Relaxed structures from a DFT study of the gas-phase abstraction VCl4 + SiH3 → VCl3 + SiH3Cl

They can include metastable forms and fragments. Learned potentials proposed many of the starting structures.

The products' complex (4 Cl, 3 H, 1 Si and 1 V atoms, triplet), relaxed in ωB97X-D3(BJ):
9
pbc="F F F"
V -0.116 -0.949 1.495
Cl -0.845 -0.558 3.507
Cl 1.984 -0.519 1.028
Cl -0.982 -2.622 0.4
Cl -1.086 0.932 0.316
Si 0.115 0.919 -1.435
H 1.313 1.717 -1.13
H 0.374 -0.494 -1.749
H -0.756 1.574 -2.432
